Relaxed crystal structures

MgPo (P63/mmc), relaxed in r2SCAN+rVV10:
{"group": "P6_3/mmc", "cell": {"a": 4.327, "c": 14.036}, "sites": [["Mg", "4f", "1/3", "2/3", 0.1252], ["Po", "2a", 0, 0, 0], ["Po", "2d", "1/3", "2/3", 0.75]]}

MgTe (R-3m), relaxed in r2SCAN+rVV10:
{"group": "R-3m", "cell": {"a": 4.191, "c": 71.803}, "sites": [["Mg", "3b", 0, 0, 0.5], ["Mg", "6c", 0, 0, 0.4524], ["Mg", "6c", 0, 0, 0.4047], ["Mg", "6c", 0, 0, 0.3571], ["Te", "3a", 0, 0, 0], ["Te", "6c", 0, 0, 0.0952], ["Te", "6c", 0, 0, 0.1905], ["Te", "6c", 0, 0, 0.2857]]}

MgTe (R-3m), relaxed in r2SCAN+rVV10:
{"group": "R-3m", "cell": {"a": 4.191, "c": 51.276}, "sites": [["Mg", "3b", 0, 0, 0.5], ["Mg", "6c", 0, 0, 0.4333], ["Mg", "6c", 0, 0, 0.3666], ["Te", "3a", 0, 0, 0], ["Te", "6c", 0, 0, 0.1333], ["Te", "6c", 0, 0, 0.2667]]}

CaPo (P63/mmc), relaxed in r2SCAN+rVV10:
{"group": "P6_3/mmc", "cell": {"a": 4.572, "c": 15.269}, "sites": [["Ca", "4f", "1/3", "2/3", 0.123], ["Po", "2a", 0, 0, 0], ["Po", "2d", "1/3", "2/3", 0.75]]}

CaPo (P63/mmc), relaxed in r2SCAN:
{"group": "P6_3/mmc", "cell": {"a": 4.57, "c": 7.806}, "sites": [["Ca", "2a", 0, 0, 0], ["Po", "2c", "1/3", "2/3", 0.25]]}

RaPo (P63/mmc), relaxed in r2SCAN:
{"group": "P6_3/mmc", "cell": {"a": 5.175, "c": 17.606}, "sites": [["Ra", "4f", "1/3", "2/3", 0.123], ["Po", "2a", 0, 0, 0], ["Po", "2d", "1/3", "2/3", 0.75]]}

BaPo (P63/mmc), relaxed in r2SCAN+rVV10:
{"group": "P6_3/mmc", "cell": {"a": 4.998, "c": 17.007}, "sites": [["Ba", "4f", "1/3", "2/3", 0.1229], ["Po", "2a", 0, 0, 0], ["Po", "2d", "1/3", "2/3", 0.75]]}

MgPo (R-3m), relaxed in r2SCAN:
{"group": "R-3m", "cell": {"a": 4.351, "c": 52.826}, "sites": [["Mg", "3b", 0, 0, 0.5], ["Mg", "6c", 0, 0, 0.4334], ["Mg", "6c", 0, 0, 0.3668], ["Po", "3a", 0, 0, 0], ["Po", "6c", 0, 0, 0.1334], ["Po", "6c", 0, 0, 0.2666]]}

MgPo (R-3m), relaxed in r2SCAN+rVV10:
{"group": "R-3m", "cell": {"a": 4.328, "c": 31.572}, "sites": [["Mg", "3b", 0, 0, 0.5], ["Mg", "6c", 0, 0, 0.389], ["Po", "3a", 0, 0, 0], ["Po", "6c", 0, 0, 0.2221]]}

MgTe (R-3m), relaxed in r2SCAN+rVV10:
{"group": "R-3m", "cell": {"a": 4.191, "c": 30.76}, "sites": [["Mg", "3b", 0, 0, 0.5], ["Mg", "6c", 0, 0, 0.3888], ["Te", "3a", 0, 0, 0], ["Te", "6c", 0, 0, 0.2222]]}

MgTe (R-3m), relaxed in r2SCAN:
{"group": "R-3m", "cell": {"a": 4.209, "c": 30.883}, "sites": [["Mg", "3b", 0, 0, 0.5], ["Mg", "6c", 0, 0, 0.3888], ["Te", "3a", 0, 0, 0], ["Te", "6c", 0, 0, 0.2222]]}

MgPo (P63mc), relaxed in r2SCAN+rVV10:
{"group": "P6_3mc", "cell": {"a": 4.686, "c": 7.653}, "sites": [["Mg", "2b", "1/3", "2/3", 0], ["Po", "2b", "1/3", "2/3", 0.3755]]}
